Relaxed structures from a DFT study of these cases:
- ZrCl4 adsorbed on amorphous Si3N4 with 4.3 NH2 and 4.3 NH per nm²
- the reaction N-H* + ZrCl4 → N-ZrCl3* + HCl on amorphous Si3N4 with 4.3 NH2 and 4.3 NH per nm²
- the reaction ZrCl4 → ZrCl3* + Cl* on amorphous Si3N4 with 4.3 NH2 and 4.3 NH per nm²

They can include metastable forms and reference structures, such as a clean host or a free molecule. Learned potentials proposed many of the starting structures, and made any amorphous part.

A slab (Cl4H28N46Si31Zr), relaxed in r2SCAN+rVV10 with the first 39 atoms held:
110
Lattice="10.7284 0 0 0.5929 10.8538 0 0 0 27.5" pbc="T T F"
H 2.188 4.547 6
H 5.754 2.33 6.18
H 10.494 4.26 6.169
H 3.997 7.335 6.398
H 6.981 8.052 6.418
H 3.483 2.948 6.589
H 6.258 10.457 6.727
H 5.228 4.858 6.786
Si 1.007 4.578 6.898
H 1.956 8.568 7.009
H 10.335 1.802 7.178
N 3.734 6.919 7.282
Si 5.192 1.868 7.478
N 3.711 2.662 7.536
N 8.811 6.255 7.483
H 2.967 10.382 7.474
N 5.474 0.144 7.553
H 8.732 0.884 7.606
H 11.187 8.916 7.608
N 0.959 6.191 7.706
Si 7.428 7.49 7.714
N 8.138 0.096 7.828
Si 4.791 5.75 7.882
Si 2.231 7.385 7.867
N 10.335 8.554 8.019
N 1.193 3.546 8.276
Si 10.277 6.88 8.401
N 3.258 10.443 8.433
Si 10.619 2.415 8.501
N 6.178 6.616 8.522
Si 6.696 0.455 8.708
N 6.376 2.136 8.84
Si 2.89 3.427 8.774
Si 9.291 9.658 8.783
Si 8.696 4.95 8.914
N 7.897 8.588 8.904
N 9.094 3.269 8.985
N 3.942 4.813 9.137
N 2.371 7.853 9.543
Si 2.259 0.801 9.606
N 0.539 1.129 9.551
Si 3.478 9.259 9.638
Si 7.5 3.03 9.835
N 9.797 5.97 9.785
N 7.271 4.737 9.881
N 3.074 2.262 9.997
N 4.979 8.653 10.027
Si 6.648 8.909 10.043
Si 6.43 6.198 10.216
N 7.102 10.529 10.344
N 9.648 10.5 10.318
Si 3.912 5.098 10.826
N 3.401 10.573 10.823
Si 10.528 0.246 10.879
Si 1.953 7.066 11.108
N 7.044 7.583 11.092
N 5.011 6.281 11.23
N 2.284 5.344 11.281
Si 10.012 5.76 11.446
N 7.805 2.47 11.453
Si 8.417 10.34 11.518
Si 3.658 2.45 11.618
N 4.611 3.802 11.615
Si 4.718 7.928 11.627
N 0.987 9.687 11.632
N 10.51 4.126 11.801
N 11.096 7.065 11.772
N 3.042 7.978 12.141
N 4.759 1.275 12.218
N 10.475 1.353 12.236
Si 4.443 10.695 12.203
Si 9.43 2.784 12.269
Si 1.425 4.254 12.385
Si 10.613 8.594 12.435
N 8.934 8.868 12.374
H 5.102 3.998 12.488
N 8.684 6.007 12.49
Si 6.475 1.798 12.555
N 2.199 2.686 12.562
Si 7.892 7.507 12.576
N 5.297 9.266 12.588
N 7.409 0.412 12.898
Si 2.157 9.309 12.871
Si 1.247 1.39 13.145
H 8.639 5.373 13.279
N 2.992 10.821 13.348
H 5.448 9.122 13.58
H 7.834 10.709 13.725
N 6.229 2.954 13.778
N 9.112 3.193 13.921
N 0.826 8.851 13.883
N 1.343 4.783 14.027
H 7.028 3.474 14.112
N 7.08 7.517 14.071
H 1.05 5.736 14.198
H 9.893 3.678 14.355
H 8.748 2.481 14.54
H 5.545 2.762 14.501
H 6.665 6.691 14.471
H 2.156 4.575 14.596
H 0.909 8.252 14.69
H 6.997 8.312 14.685
N 0.932 1.418 14.887
H 0.093 0.898 15.135
H 0.898 2.327 15.339
Cl 3.435 8.615 15.532
Zr 2.874 0.23 15.622
Cl 5.905 10.755 15.56
Cl 3.544 2.603 15.79
Cl 1.776 0.173 17.71

A slab (Cl4H28N46Si31Zr), relaxed in r2SCAN+rVV10 with the first 39 atoms held:
110
Lattice="10.7284 0 0 0.5929 10.8538 0 0 0 27.5" pbc="T T F"
H 2.188 4.547 6
H 5.754 2.33 6.18
H 10.494 4.26 6.169
H 3.997 7.335 6.398
H 6.981 8.052 6.418
H 3.483 2.948 6.589
H 6.258 10.457 6.727
H 5.228 4.858 6.786
Si 1.007 4.578 6.898
H 1.956 8.568 7.009
H 10.335 1.802 7.178
N 3.734 6.919 7.282
Si 5.192 1.868 7.478
N 3.711 2.662 7.536
N 8.811 6.255 7.483
H 2.967 10.382 7.474
N 5.474 0.144 7.553
H 8.732 0.884 7.606
H 11.187 8.916 7.608
N 0.959 6.191 7.706
Si 7.428 7.49 7.714
N 8.138 0.096 7.828
Si 4.791 5.75 7.882
Si 2.231 7.385 7.867
N 10.335 8.554 8.019
N 1.193 3.546 8.276
Si 10.277 6.88 8.401
N 3.258 10.443 8.433
Si 10.619 2.415 8.501
N 6.178 6.616 8.522
Si 6.696 0.455 8.708
N 6.376 2.136 8.84
Si 2.89 3.427 8.774
Si 9.291 9.658 8.783
Si 8.696 4.95 8.914
N 7.897 8.588 8.904
N 9.094 3.269 8.985
N 3.942 4.813 9.137
N 2.371 7.853 9.543
Si 2.264 0.792 9.617
N 0.54 1.135 9.554
Si 3.498 9.253 9.617
Si 7.497 3.034 9.842
N 9.798 5.974 9.79
N 7.274 4.745 9.885
N 3.055 2.27 10.016
N 4.987 8.614 9.989
Si 6.642 8.917 10.041
Si 6.43 6.203 10.22
N 7.097 10.533 10.336
N 9.64 10.521 10.31
Si 3.918 5.089 10.83
N 3.445 10.545 10.792
Si 10.513 0.282 10.881
Si 1.972 7.049 11.101
N 7.031 7.598 11.118
N 5.015 6.275 11.241
N 2.293 5.33 11.304
N 7.792 2.496 11.469
Si 10.022 5.759 11.45
Si 8.412 10.334 11.506
Si 3.635 2.455 11.646
N 4.617 3.794 11.623
Si 4.73 7.936 11.612
N 0.97 9.702 11.604
N 10.505 4.129 11.819
N 0.391 7.061 11.778
N 3.048 7.978 12.125
N 4.745 1.283 12.227
Si 4.417 10.708 12.235
N 10.477 1.362 12.26
Si 9.429 2.783 12.29
Si 1.415 4.249 12.422
Si 10.644 8.594 12.392
N 8.98 8.871 12.357
Si 6.452 1.784 12.543
H 5.091 4.007 12.498
N 8.709 6.032 12.511
N 2.204 2.7 12.637
Si 7.922 7.533 12.576
N 5.269 9.275 12.576
Si 2.204 9.371 12.766
N 7.318 0.358 12.857
Si 1.267 1.344 13.212
H 8.592 5.362 13.261
N 2.967 10.838 13.25
H 5.76 9.126 13.453
H 7.552 0.01 13.778
N 6.219 2.89 13.827
N 9.092 3.176 13.945
N 0.921 8.796 13.886
N 1.257 4.815 14.046
N 7.104 7.705 14.074
H 7.024 3.384 14.189
H 0.722 5.652 14.232
H 1.152 7.91 14.335
H 9.852 3.687 14.387
H 5.56 2.638 14.549
H 6.586 6.937 14.476
H 8.766 2.433 14.555
H 2.068 4.796 14.65
H 7.601 8.205 14.8
N 0.795 1.241 14.916
H 10.775 1.857 15.218
H 1.6 1.441 15.509
Cl 9.267 10.76 15.651
Cl 3.137 9.206 16.034
Zr 0.811 9.889 16.026
Cl 10.674 7.785 16.76
Cl 0.475 0.314 18.005

A slab (Cl4H28N46Si31Zr), relaxed in r2SCAN+rVV10 with the first 39 atoms held:
110
Lattice="10.7284 0 0 0.5929 10.8538 0 0 0 27.5" pbc="T T F"
H 2.188 4.547 6
H 5.754 2.33 6.18
H 10.494 4.26 6.169
H 3.997 7.335 6.398
H 6.981 8.052 6.418
H 3.483 2.948 6.589
H 6.258 10.457 6.727
H 5.228 4.858 6.786
Si 1.007 4.578 6.898
H 1.956 8.568 7.009
H 10.335 1.802 7.178
N 3.734 6.919 7.282
Si 5.192 1.868 7.478
N 3.711 2.662 7.536
N 8.811 6.255 7.483
H 2.967 10.382 7.474
N 5.474 0.144 7.553
H 8.732 0.884 7.606
H 11.187 8.916 7.608
N 0.959 6.191 7.706
Si 7.428 7.49 7.714
N 8.138 0.096 7.828
Si 4.791 5.75 7.882
Si 2.231 7.385 7.867
N 10.335 8.554 8.019
N 1.193 3.546 8.276
Si 10.277 6.88 8.401
N 3.258 10.443 8.433
Si 10.619 2.415 8.501
N 6.178 6.616 8.522
Si 6.696 0.455 8.708
N 6.376 2.136 8.84
Si 2.89 3.427 8.774
Si 9.291 9.658 8.783
Si 8.696 4.95 8.914
N 7.897 8.588 8.904
N 9.094 3.269 8.985
N 3.942 4.813 9.137
N 2.371 7.853 9.543
Si 2.256 0.791 9.621
N 0.535 1.138 9.565
Si 3.489 9.259 9.629
Si 7.493 3.033 9.843
N 9.803 5.949 9.785
N 7.273 4.745 9.886
N 3.076 2.254 9.992
N 4.984 8.631 9.997
Si 6.641 8.923 10.041
Si 6.431 6.204 10.22
N 7.102 10.536 10.342
N 9.645 10.515 10.319
Si 3.93 5.089 10.823
N 3.403 10.548 10.822
Si 10.507 0.297 10.906
Si 1.97 7.05 11.075
N 7.024 7.605 11.119
N 5.018 6.279 11.244
N 2.306 5.339 11.279
N 7.775 2.48 11.466
Si 10.027 5.751 11.454
Si 8.415 10.343 11.515
Si 3.645 2.449 11.619
N 4.638 3.784 11.593
Si 4.726 7.941 11.613
N 11.101 7.083 11.68
N 0.939 9.721 11.668
N 10.521 4.135 11.886
N 3.039 7.978 12.106
N 4.724 1.267 12.242
N 10.465 1.377 12.274
Si 9.412 2.788 12.305
Si 4.368 10.708 12.283
Si 1.458 4.281 12.415
Si 10.62 8.566 12.366
N 8.964 8.873 12.373
H 5.099 3.993 12.476
N 8.71 6.036 12.507
Si 6.434 1.778 12.551
N 2.218 2.705 12.573
Si 7.913 7.527 12.575
N 5.238 9.276 12.602
Si 2.185 9.348 12.781
N 7.341 0.376 12.883
Si 1.253 1.425 13.24
H 8.643 5.388 13.285
N 2.905 10.821 13.333
H 5.741 9.117 13.47
N 6.169 2.882 13.829
H 8.044 10.784 13.782
N 8.976 3.18 13.938
N 1.494 5.158 13.909
N 0.948 8.542 13.864
H 1.229 7.553 13.969
N 7.082 7.695 14.07
H 6.927 3.432 14.204
H 2.399 5.543 14.16
H 8.566 2.401 14.446
H 6.519 6.94 14.437
H 5.433 2.691 14.491
H 9.813 3.427 14.458
H 1.123 4.683 14.724
N 0.784 1.907 14.819
H 7.609 8.125 14.82
H 10.726 1.414 15.227
H 1.534 1.908 15.5
Cl 9.703 10.321 15.573
Cl 3.157 7.945 15.832
Zr 0.956 8.958 16.055
Cl 10.568 7.167 17.063
Cl 1.766 10.597 17.558

A slab (Cl4H28N46Si31Zr), relaxed in r2SCAN+rVV10 with the first 39 atoms held:
110
Lattice="10.7284 0 0 0.5929 10.8538 0 0 0 27.5" pbc="T T F"
H 2.188 4.547 6
H 5.754 2.33 6.18
H 10.494 4.26 6.169
H 3.997 7.335 6.398
H 6.981 8.052 6.418
H 3.483 2.948 6.589
H 6.258 10.457 6.727
H 5.228 4.858 6.786
Si 1.007 4.578 6.898
H 1.956 8.568 7.009
H 10.335 1.802 7.178
N 3.734 6.919 7.282
Si 5.192 1.868 7.478
N 3.711 2.662 7.536
N 8.811 6.255 7.483
H 2.967 10.382 7.474
N 5.474 0.144 7.553
H 8.732 0.884 7.606
H 11.187 8.916 7.608
N 0.959 6.191 7.706
Si 7.428 7.49 7.714
N 8.138 0.096 7.828
Si 4.791 5.75 7.882
Si 2.231 7.385 7.867
N 10.335 8.554 8.019
N 1.193 3.546 8.276
Si 10.277 6.88 8.401
N 3.258 10.443 8.433
Si 10.619 2.415 8.501
N 6.178 6.616 8.522
Si 6.696 0.455 8.708
N 6.376 2.136 8.84
Si 2.89 3.427 8.774
Si 9.291 9.658 8.783
Si 8.696 4.95 8.914
N 7.897 8.588 8.904
N 9.094 3.269 8.985
N 3.942 4.813 9.137
N 2.371 7.853 9.543
Si 2.202 0.78 9.617
N 0.484 1.075 9.569
Si 3.488 9.253 9.636
Si 7.539 2.992 9.788
N 9.805 5.958 9.773
N 7.284 4.709 9.923
N 3.052 2.229 10.006
N 5.026 8.699 10.095
Si 6.723 8.973 10.103
Si 6.463 6.203 10.22
N 7.021 10.665 10.293
N 9.584 10.437 10.395
Si 3.958 5.02 10.849
N 3.297 10.518 10.83
Si 10.524 0.107 10.958
Si 1.946 7.029 11.135
N 8.095 2.138 11.195
N 5.052 6.23 11.246
N 7.053 7.631 11.162
Si 7.733 0.402 11.263
N 2.342 5.302 11.322
Si 10.037 5.654 11.42
N 4.648 3.678 11.596
Si 4.721 7.875 11.615
Si 3.623 2.369 11.653
N 10.566 4.02 11.699
N 0.849 9.511 11.74
N 11.094 6.943 11.822
Si 9.547 2.652 12.159
N 3.059 7.967 12.151
N 10.545 1.24 12.288
Si 4.142 10.582 12.327
N 4.536 1.093 12.401
H 5.264 3.809 12.393
Si 1.439 4.185 12.384
N 8.642 5.805 12.392
N 2.203 2.632 12.612
Si 7.946 7.345 12.615
Si 10.54 8.401 12.663
H 6.143 9.468 12.738
N 5.17 9.153 12.844
N 7.228 0.262 12.913
Si 2.04 9.224 12.941
H 8.418 5.029 13.003
N 8.946 8.577 13.013
Si 1.258 1.326 13.331
Si 5.901 1.186 13.445
H 8.191 10.278 13.392
N 2.816 10.691 13.399
H 6.216 6.205 13.673
N 9.021 3.083 13.767
N 6.168 2.778 13.947
N 6.761 7.027 13.935
H 7.136 3.104 14.018
N 1.214 4.757 14.004
N 0.909 8.585 14.008
H 0.876 5.71 14.073
H 9.719 3.682 14.205
H 8.942 2.261 14.36
H 5.559 3.185 14.643
H 2.039 4.688 14.587
H 7.312 6.74 14.743
N 0.844 1.648 14.948
H 1.014 8.06 14.857
Cl 4.106 6.191 15.045
Zr 5.152 8.36 15.049
Cl 5.337 0.157 15.257
H 0.819 2.597 15.287
H 1.173 0.997 15.645
Cl 3.306 9.156 16.311
Cl 6.707 8.184 16.813

A slab (Cl4H28N46Si31Zr), relaxed in r2SCAN+rVV10 with the first 39 atoms held:
110
Lattice="10.7284 0 0 0.5929 10.8538 0 0 0 27.5" pbc="T T F"
H 2.188 4.547 6
H 5.754 2.33 6.18
H 10.494 4.26 6.169
H 3.997 7.335 6.398
H 6.981 8.052 6.418
H 3.483 2.948 6.589
H 6.258 10.457 6.727
H 5.228 4.858 6.786
Si 1.007 4.578 6.898
H 1.956 8.568 7.009
H 10.335 1.802 7.178
N 3.734 6.919 7.282
Si 5.192 1.868 7.478
N 3.711 2.662 7.536
N 8.811 6.255 7.483
H 2.967 10.382 7.474
N 5.474 0.144 7.553
H 8.732 0.884 7.606
H 11.187 8.916 7.608
N 0.959 6.191 7.706
Si 7.428 7.49 7.714
N 8.138 0.096 7.828
Si 4.791 5.75 7.882
Si 2.231 7.385 7.867
N 10.335 8.554 8.019
N 1.193 3.546 8.276
Si 10.277 6.88 8.401
N 3.258 10.443 8.433
Si 10.619 2.415 8.501
N 6.178 6.616 8.522
Si 6.696 0.455 8.708
N 6.376 2.136 8.84
Si 2.89 3.427 8.774
Si 9.291 9.658 8.783
Si 8.696 4.95 8.914
N 7.897 8.588 8.904
N 9.094 3.269 8.985
N 3.942 4.813 9.137
N 2.371 7.853 9.543
Si 2.263 0.793 9.615
N 0.543 1.14 9.56
Si 3.489 9.262 9.631
Si 7.494 3.03 9.84
N 9.804 5.963 9.786
N 7.277 4.744 9.895
N 3.074 2.263 9.998
N 4.981 8.628 10.006
Si 6.64 8.916 10.045
Si 6.426 6.205 10.217
N 7.105 10.531 10.34
N 9.649 10.528 10.31
Si 3.938 5.093 10.822
N 3.432 10.561 10.806
Si 10.535 0.261 10.894
Si 1.969 7.088 11.113
N 7.035 7.59 11.108
N 5.011 6.29 11.235
N 2.321 5.357 11.315
Si 10.028 5.756 11.445
N 7.792 2.458 11.458
Si 8.429 10.332 11.503
Si 3.681 2.449 11.608
N 4.679 3.781 11.564
Si 4.705 7.947 11.628
N 0.98 9.668 11.582
N 10.525 4.114 11.813
N 0.388 7.048 11.774
N 4.748 1.263 12.23
N 3.034 8.003 12.157
N 10.503 1.363 12.266
Si 9.426 2.762 12.273
Si 1.454 4.246 12.333
N 8.964 8.857 12.346
Si 4.383 10.706 12.262
Si 10.636 8.587 12.416
H 5.073 4.041 12.462
N 8.736 6.03 12.526
Si 6.457 1.761 12.551
N 2.255 2.73 12.586
Si 7.916 7.516 12.561
N 5.263 9.281 12.595
N 7.395 0.378 12.888
Si 2.141 9.387 12.851
Si 1.287 1.417 13.223
H 8.548 5.305 13.211
N 2.35 0.003 13.307
H 5.764 9.129 13.467
H 7.892 10.678 13.727
N 6.209 2.771 13.898
N 8.984 3.211 13.887
N 0.837 8.87 13.857
N 1.279 4.899 14.032
N 7.06 7.683 14.05
H 6.792 3.554 14.141
H 0.399 5.418 14.06
H 5.301 2.815 14.33
H 6.349 6.999 14.291
H 8.412 2.541 14.389
Cl 4.41 5.415 14.441
H 9.789 3.403 14.469
H 1.076 4.03 14.563
N 0.83 1.92 14.822
H 0.807 8.422 14.758
H 7.656 7.824 14.856
H 10.748 1.438 15.194
H 1.583 1.801 15.492
Zr 2.432 6.024 15.675
Cl 3.278 8.185 16.131
Cl 10.868 6.596 16.287
Cl 2.781 4.51 17.416

A slab (Cl4H28N46Si31Zr), relaxed in r2SCAN+rVV10 with the first 39 atoms held:
110
Lattice="10.7284 0 0 0.5929 10.8538 0 0 0 27.5" pbc="T T F"
H 2.188 4.547 6
H 5.754 2.33 6.18
H 10.494 4.26 6.169
H 3.997 7.335 6.398
H 6.981 8.052 6.418
H 3.483 2.948 6.589
H 6.258 10.457 6.727
H 5.228 4.858 6.786
Si 1.007 4.578 6.898
H 1.956 8.568 7.009
H 10.335 1.802 7.178
N 3.734 6.919 7.282
Si 5.192 1.868 7.478
N 3.711 2.662 7.536
N 8.811 6.255 7.483
H 2.967 10.382 7.474
N 5.474 0.144 7.553
H 8.732 0.884 7.606
H 11.187 8.916 7.608
N 0.959 6.191 7.706
Si 7.428 7.49 7.714
N 8.138 0.096 7.828
Si 4.791 5.75 7.882
Si 2.231 7.385 7.867
N 10.335 8.554 8.019
N 1.193 3.546 8.276
Si 10.277 6.88 8.401
N 3.258 10.443 8.433
Si 10.619 2.415 8.501
N 6.178 6.616 8.522
Si 6.696 0.455 8.708
N 6.376 2.136 8.84
Si 2.89 3.427 8.774
Si 9.291 9.658 8.783
Si 8.696 4.95 8.914
N 7.897 8.588 8.904
N 9.094 3.269 8.985
N 3.942 4.813 9.137
N 2.371 7.853 9.543
Si 2.261 0.794 9.613
N 0.541 1.138 9.559
Si 3.483 9.264 9.633
Si 7.498 3.027 9.836
N 9.806 5.954 9.795
N 7.273 4.741 9.889
N 3.088 2.253 9.981
N 4.977 8.633 10.007
Si 6.638 8.919 10.041
Si 6.424 6.202 10.221
N 7.103 10.532 10.343
N 9.646 10.521 10.314
Si 3.917 5.106 10.816
N 3.415 10.561 10.815
Si 10.531 0.257 10.894
Si 1.947 7.083 11.103
N 7.033 7.595 11.102
N 2.28 5.349 11.245
N 5.005 6.293 11.248
N 7.794 2.442 11.442
Si 10.01 5.76 11.465
Si 8.423 10.351 11.512
Si 3.669 2.445 11.597
N 4.617 3.805 11.595
Si 4.694 7.952 11.623
N 0.961 9.67 11.613
N 11.098 7.052 11.785
N 10.501 4.139 11.925
N 4.741 1.269 12.226
N 3.024 7.991 12.153
N 10.494 1.354 12.258
Si 9.414 2.742 12.306
Si 1.457 4.236 12.326
Si 4.369 10.715 12.273
Si 10.624 8.584 12.445
N 8.949 8.877 12.376
Si 6.449 1.785 12.544
N 2.214 2.696 12.519
H 5.125 3.992 12.458
N 8.671 6.02 12.498
Si 7.901 7.529 12.558
N 5.246 9.284 12.6
N 7.384 0.401 12.904
Si 2.131 9.371 12.858
Si 1.278 1.418 13.21
N 2.922 10.852 13.326
H 8.709 5.487 13.358
H 5.722 9.113 13.481
H 7.844 10.681 13.725
N 6.168 2.921 13.779
N 8.997 2.992 13.935
N 0.848 8.827 13.887
N 1.688 4.947 13.958
H 2.68 5.192 14.011
H 1.198 5.84 14.026
N 7.049 7.662 14.057
H 6.92 3.471 14.158
H 5.379 2.814 14.402
H 6.482 6.877 14.352
H 8.487 2.301 14.461
H 9.36 3.738 14.514
H 0.914 8.23 14.7
H 7.619 7.952 14.842
N 0.834 1.908 14.865
H 10.561 1.789 14.999
H 1.3 1.274 15.513
Cl 3.583 2.902 15.829
Cl 10.031 5.279 15.859
Zr 1.429 3.993 16.102
Cl 2.5 5.928 16.973
Cl 0.602 2.752 17.94

A slab (H28N46Si31), relaxed in r2SCAN+rVV10 with the first 39 atoms held:
105
Lattice="10.7284 0 0 0.5929 10.8538 0 0 0 27.5" pbc="T T F"
H 2.188 4.547 6
H 5.754 2.33 6.18
H 10.494 4.26 6.169
H 3.997 7.335 6.398
H 6.981 8.052 6.418
H 3.483 2.948 6.589
H 6.258 10.457 6.727
H 5.228 4.858 6.786
Si 1.007 4.578 6.898
H 1.956 8.568 7.009
H 10.335 1.802 7.178
N 3.734 6.919 7.282
Si 5.192 1.868 7.478
N 3.711 2.662 7.536
N 8.811 6.255 7.483
H 2.967 10.382 7.474
N 5.474 0.144 7.553
H 8.732 0.884 7.606
H 11.187 8.916 7.608
N 0.959 6.191 7.706
Si 7.428 7.49 7.714
N 8.138 0.096 7.828
Si 4.791 5.75 7.882
Si 2.231 7.385 7.867
N 10.335 8.554 8.019
N 1.193 3.546 8.276
Si 10.277 6.88 8.401
N 3.258 10.443 8.433
Si 10.619 2.415 8.501
N 6.178 6.616 8.522
Si 6.696 0.455 8.708
N 6.376 2.136 8.84
Si 2.89 3.427 8.774
Si 9.291 9.658 8.783
Si 8.696 4.95 8.914
N 7.897 8.588 8.904
N 9.094 3.269 8.985
N 3.942 4.813 9.137
N 2.371 7.853 9.543
Si 2.262 0.795 9.616
N 0.54 1.137 9.561
Si 3.485 9.262 9.629
Si 7.499 3.027 9.84
N 9.797 5.968 9.783
N 7.277 4.74 9.898
N 3.079 2.261 9.997
N 4.979 8.625 9.999
Si 6.638 8.918 10.039
Si 6.423 6.199 10.214
N 7.103 10.53 10.344
N 9.648 10.523 10.318
Si 3.923 5.091 10.825
N 3.427 10.559 10.808
Si 10.532 0.269 10.905
Si 1.964 7.063 11.103
N 7.036 7.587 11.095
N 5.012 6.283 11.249
N 2.299 5.338 11.284
Si 10.03 5.745 11.44
N 7.795 2.451 11.458
Si 8.426 10.339 11.509
Si 3.658 2.449 11.621
N 4.644 3.788 11.593
Si 4.7 7.944 11.613
N 0.962 9.673 11.607
N 10.51 4.111 11.789
N 11.108 7.046 11.76
N 3.034 7.986 12.145
N 4.74 1.267 12.245
N 10.506 1.354 12.279
Si 9.448 2.755 12.274
Si 4.375 10.704 12.267
Si 1.428 4.238 12.368
Si 10.634 8.572 12.421
N 8.957 8.86 12.373
Si 6.455 1.771 12.543
H 5.113 4.003 12.47
N 8.74 6.033 12.526
Si 7.914 7.511 12.541
N 2.226 2.71 12.577
N 5.265 9.276 12.583
Si 2.141 9.36 12.835
N 7.39 0.386 12.902
H 8.496 5.292 13.17
Si 1.308 1.401 13.276
N 2.941 10.812 13.317
H 5.745 9.115 13.462
H 7.856 10.665 13.722
N 6.208 2.888 13.82
N 9.06 3.215 13.911
N 0.858 8.802 13.874
N 1.297 4.844 13.998
N 7.02 7.621 14.03
H 0.951 5.794 14.061
H 7.017 3.352 14.213
H 6.366 6.868 14.213
H 9.833 3.744 14.304
H 8.873 2.429 14.524
H 5.474 2.696 14.484
H 2.151 4.774 14.538
H 0.97 8.123 14.613
H 7.616 7.72 14.843
N 1.023 1.761 14.92
H 0.726 2.687 15.185
H 0.638 1.044 15.515

A slab (Cl3H27N46Si31Zr), relaxed in r2SCAN+rVV10 with the first 39 atoms held:
108
Lattice="10.7284 0 0 0.5929 10.8538 0 0 0 27.5" pbc="T T F"
H 2.188 4.547 6
H 5.754 2.33 6.18
H 10.494 4.26 6.169
H 3.997 7.335 6.398
H 6.981 8.052 6.418
H 3.483 2.948 6.589
H 6.258 10.457 6.727
H 5.228 4.858 6.786
Si 1.007 4.578 6.898
H 1.956 8.568 7.009
H 10.335 1.802 7.178
N 3.734 6.919 7.282
Si 5.192 1.868 7.478
N 3.711 2.662 7.536
N 8.811 6.255 7.483
H 2.967 10.382 7.474
N 5.474 0.144 7.553
H 8.732 0.884 7.606
H 11.187 8.916 7.608
N 0.959 6.191 7.706
Si 7.428 7.49 7.714
N 8.138 0.096 7.828
Si 4.791 5.75 7.882
Si 2.231 7.385 7.867
N 10.335 8.554 8.019
N 1.193 3.546 8.276
Si 10.277 6.88 8.401
N 3.258 10.443 8.433
Si 10.619 2.415 8.501
N 6.178 6.616 8.522
Si 6.696 0.455 8.708
N 6.376 2.136 8.84
Si 2.89 3.427 8.774
Si 9.291 9.658 8.783
Si 8.696 4.95 8.914
N 7.897 8.588 8.904
N 9.094 3.269 8.985
N 3.942 4.813 9.137
N 2.371 7.853 9.543
Si 2.259 0.797 9.613
N 0.539 1.131 9.551
Si 3.48 9.26 9.635
Si 7.496 3.03 9.838
N 9.793 5.975 9.785
N 7.274 4.74 9.887
N 3.083 2.256 9.992
N 4.98 8.639 9.999
Si 6.642 8.919 10.04
Si 6.429 6.198 10.215
N 7.103 10.533 10.345
N 9.644 10.509 10.318
Si 3.917 5.091 10.825
N 3.406 10.565 10.829
Si 10.521 0.265 10.886
Si 1.96 7.054 11.095
N 7.031 7.592 11.104
N 5.015 6.277 11.236
N 2.287 5.335 11.269
Si 10.022 5.758 11.444
N 7.788 2.47 11.46
Si 8.42 10.34 11.518
Si 3.646 2.447 11.622
N 4.618 3.793 11.613
Si 4.721 7.934 11.606
N 0.97 9.691 11.625
N 10.506 4.125 11.788
N 11.107 7.06 11.768
N 3.048 7.973 12.114
N 4.743 1.274 12.24
N 10.466 1.367 12.236
Si 4.417 10.699 12.243
Si 9.429 2.783 12.268
Si 1.424 4.243 12.372
Si 10.633 8.585 12.437
N 8.956 8.868 12.384
H 5.091 3.999 12.491
N 8.708 6.026 12.504
Si 6.459 1.79 12.555
N 2.193 2.686 12.551
Si 7.907 7.517 12.563
N 5.285 9.274 12.57
Si 2.166 9.313 12.814
N 7.383 0.397 12.9
Si 1.226 1.404 13.212
H 8.588 5.349 13.248
N 2.959 10.801 13.347
H 5.676 9.091 13.489
H 7.876 10.701 13.742
N 6.215 2.919 13.813
N 9.104 3.205 13.92
N 0.885 8.805 13.883
N 1.334 4.816 14
N 7.039 7.638 14.045
H 1.094 5.789 14.137
H 7.022 3.412 14.171
H 9.892 3.702 14.332
H 6.427 6.891 14.345
H 8.817 2.453 14.534
H 5.542 2.684 14.53
H 2.111 4.575 14.601
H 1.018 8.107 14.601
H 7.534 8.01 14.842
N 0.987 1.413 14.883
H 0.347 2.005 15.39
Cl 3.65 8.535 15.499
Zr 2.82 10.836 15.693
Cl 4.225 1.161 16.196
Cl 1.525 10.599 17.658
